Relaxed structures from a DFT study of a single Mo adatom at a close-packed step, with W in every second site of its edge, of Mo(110)

They can include metastable forms and reference structures, such as a clean host or a free molecule. Learned potentials proposed many of the starting structures, and made any amorphous part.

A clean slab (Mo78W2), relaxed in r2SCAN+rVV10 with the first 40 atoms held:
80
Lattice="10.8887 0 0 0 11.7612 0 0 0 24.7" pbc="T T F"
Mo 0.907 3.36 2
Mo 3.63 3.36 2
Mo 6.352 3.36 2
Mo 9.074 3.36 2
Mo 1.815 0.84 2.485
Mo 4.537 0.84 2.485
Mo 7.259 0.84 2.485
Mo 9.981 0.84 2.485
Mo 0 10.081 2.97
Mo 2.722 10.081 2.97
Mo 5.444 10.081 2.97
Mo 8.166 10.081 2.97
Mo 0.907 7.561 3.455
Mo 3.63 7.561 3.455
Mo 6.352 7.561 3.455
Mo 9.074 7.561 3.455
Mo 1.815 5.04 3.94
Mo 4.537 5.04 3.94
Mo 7.259 5.04 3.94
Mo 9.981 5.04 3.94
Mo 0 2.52 4.425
Mo 2.722 2.52 4.425
Mo 5.444 2.52 4.425
Mo 8.166 2.52 4.425
Mo 0.907 0 4.91
Mo 3.63 0 4.91
Mo 6.352 0 4.91
Mo 9.074 0 4.91
Mo 1.815 9.241 5.395
Mo 4.537 9.241 5.395
Mo 7.259 9.241 5.395
Mo 9.981 9.241 5.395
Mo 0 6.721 5.88
Mo 2.722 6.721 5.88
Mo 5.444 6.721 5.88
Mo 8.166 6.721 5.88
Mo 0.907 4.2 6.365
Mo 3.63 4.2 6.365
Mo 6.352 4.2 6.365
Mo 9.074 4.2 6.365
Mo 1.796 1.662 6.876
Mo 4.518 1.66 6.875
Mo 7.24 1.662 6.876
Mo 9.963 1.66 6.875
Mo 2.694 10.905 7.362
Mo 5.419 10.903 7.361
Mo 8.138 10.905 7.362
Mo 10.863 10.903 7.361
Mo 0.888 8.393 7.826
Mo 3.611 8.395 7.826
Mo 6.332 8.393 7.826
Mo 9.055 8.395 7.826
Mo 1.802 5.879 8.318
Mo 4.524 5.879 8.319
Mo 7.247 5.879 8.318
Mo 9.968 5.879 8.319
Mo 2.684 3.35 8.805
Mo 8.129 3.35 8.805
Mo 5.411 3.354 8.793
Mo 10.855 3.354 8.793
Mo 0.906 0.81 9.332
Mo 3.631 0.808 9.319
Mo 6.35 0.81 9.332
Mo 9.075 0.808 9.319
Mo 1.844 10.073 9.69
Mo 4.569 10.069 9.69
Mo 7.288 10.073 9.69
Mo 10.013 10.069 9.69
Mo -0.001 7.555 10.171
Mo 2.714 7.556 10.166
Mo 5.444 7.555 10.171
Mo 8.158 7.556 10.166
Mo 0.928 5.062 10.637
Mo 3.655 5.069 10.635
Mo 6.373 5.062 10.637
Mo 9.099 5.069 10.635
Mo 1.835 2.592 11.04
W 4.565 2.605 11.011
Mo 7.279 2.592 11.04
W 10.009 2.605 11.011

A clean slab (Mo78W2), relaxed in PBEsol with the first 40 atoms held:
80
Lattice="10.8412 0 0 0 11.7099 0 0 0 24.5923" pbc="T T F"
Mo 0.903 3.346 1.991
Mo 3.614 3.346 1.991
Mo 6.324 3.346 1.991
Mo 9.034 3.346 1.991
Mo 1.807 0.836 2.474
Mo 4.517 0.836 2.474
Mo 7.228 0.836 2.474
Mo 9.938 0.836 2.474
Mo 0 10.037 2.957
Mo 2.71 10.037 2.957
Mo 5.421 10.037 2.957
Mo 8.131 10.037 2.957
Mo 0.903 7.528 3.44
Mo 3.614 7.528 3.44
Mo 6.324 7.528 3.44
Mo 9.034 7.528 3.44
Mo 1.807 5.018 3.923
Mo 4.517 5.018 3.923
Mo 7.228 5.018 3.923
Mo 9.938 5.018 3.923
Mo 0 2.509 4.406
Mo 2.71 2.509 4.406
Mo 5.421 2.509 4.406
Mo 8.131 2.509 4.406
Mo 0.903 0 4.889
Mo 3.614 0 4.889
Mo 6.324 0 4.889
Mo 9.034 0 4.889
Mo 1.807 9.201 5.372
Mo 4.517 9.201 5.372
Mo 7.228 9.201 5.372
Mo 9.938 9.201 5.372
Mo 0 6.691 5.855
Mo 2.71 6.691 5.855
Mo 5.421 6.691 5.855
Mo 8.131 6.691 5.855
Mo 0.903 4.182 6.337
Mo 3.614 4.182 6.337
Mo 6.324 4.182 6.337
Mo 9.034 4.182 6.337
Mo 1.787 1.656 6.844
Mo 4.497 1.655 6.842
Mo 7.207 1.656 6.844
Mo 9.918 1.655 6.842
Mo 2.684 10.862 7.326
Mo 5.397 10.861 7.325
Mo 8.105 10.862 7.326
Mo 10.818 10.861 7.325
Mo 0.886 8.36 7.789
Mo 3.597 8.362 7.789
Mo 6.307 8.36 7.789
Mo 9.018 8.362 7.789
Mo 1.797 5.855 8.277
Mo 4.506 5.855 8.278
Mo 7.218 5.855 8.277
Mo 9.927 5.855 8.278
Mo 5.388 3.337 8.749
Mo 10.809 3.337 8.749
Mo 2.673 3.333 8.762
Mo 8.094 3.333 8.762
Mo 0.901 0.802 9.287
Mo 3.614 0.801 9.275
Mo 6.322 0.802 9.287
Mo 9.035 0.801 9.275
Mo 1.833 10.025 9.643
Mo 4.546 10.021 9.642
Mo 7.254 10.025 9.643
Mo 9.967 10.021 9.642
Mo 0.001 7.523 10.12
Mo 2.705 7.524 10.116
Mo 5.421 7.523 10.12
Mo 8.125 7.524 10.116
Mo 0.929 5.043 10.585
Mo 3.642 5.05 10.582
Mo 6.349 5.043 10.585
Mo 9.063 5.05 10.582
Mo 1.828 2.586 10.984
W 4.545 2.596 10.963
Mo 7.248 2.586 10.984
W 9.965 2.596 10.963

A clean slab (Mo78W2), relaxed in RPBE with the first 40 atoms held:
80
Lattice="10.9981 0 0 0 11.8794 0 0 0 24.9482" pbc="T T F"
Mo 0.916 3.394 2.02
Mo 3.666 3.394 2.02
Mo 6.415 3.394 2.02
Mo 9.165 3.394 2.02
Mo 1.833 0.849 2.51
Mo 4.583 0.849 2.51
Mo 7.332 0.849 2.51
Mo 10.082 0.849 2.51
Mo 0 10.182 3
Mo 2.75 10.182 3
Mo 5.499 10.182 3
Mo 8.249 10.182 3
Mo 0.916 7.637 3.49
Mo 3.666 7.637 3.49
Mo 6.415 7.637 3.49
Mo 9.165 7.637 3.49
Mo 1.833 5.091 3.98
Mo 4.583 5.091 3.98
Mo 7.332 5.091 3.98
Mo 10.082 5.091 3.98
Mo 0 2.546 4.47
Mo 2.75 2.546 4.47
Mo 5.499 2.546 4.47
Mo 8.249 2.546 4.47
Mo 0.916 0 4.959
Mo 3.666 0 4.959
Mo 6.415 0 4.959
Mo 9.165 0 4.959
Mo 1.833 9.334 5.449
Mo 4.583 9.334 5.449
Mo 7.332 9.334 5.449
Mo 10.082 9.334 5.449
Mo 0 6.788 5.939
Mo 2.75 6.788 5.939
Mo 5.499 6.788 5.939
Mo 8.249 6.788 5.939
Mo 0.916 4.243 6.429
Mo 3.666 4.243 6.429
Mo 6.415 4.243 6.429
Mo 9.165 4.243 6.429
Mo 1.81 1.679 6.945
Mo 4.56 1.677 6.944
Mo 7.31 1.679 6.945
Mo 10.059 1.677 6.944
Mo 2.718 11.016 7.434
Mo 5.471 11.015 7.433
Mo 8.217 11.016 7.434
Mo 10.97 11.015 7.433
Mo 0.896 8.479 7.905
Mo 3.646 8.481 7.905
Mo 6.396 8.479 7.905
Mo 9.145 8.481 7.905
Mo 1.822 5.939 8.402
Mo 4.571 5.938 8.403
Mo 7.321 5.939 8.402
Mo 10.07 5.938 8.403
Mo 2.711 3.383 8.896
Mo 5.465 3.387 8.883
Mo 8.21 3.383 8.896
Mo 10.965 3.387 8.883
Mo 0.917 0.818 9.423
Mo 3.67 0.817 9.41
Mo 6.416 0.818 9.423
Mo 9.169 0.817 9.41
Mo 1.859 10.176 9.778
Mo 4.611 10.171 9.777
Mo 7.358 10.176 9.778
Mo 10.11 10.171 9.777
Mo 0.001 7.632 10.265
Mo 2.742 7.632 10.26
Mo 5.5 7.632 10.265
Mo 8.241 7.632 10.26
Mo 0.943 5.113 10.738
Mo 3.697 5.12 10.736
Mo 6.442 5.113 10.738
Mo 9.196 5.12 10.736
Mo 1.855 2.62 11.146
W 4.614 2.632 11.121
Mo 7.354 2.62 11.146
W 10.113 2.632 11.121
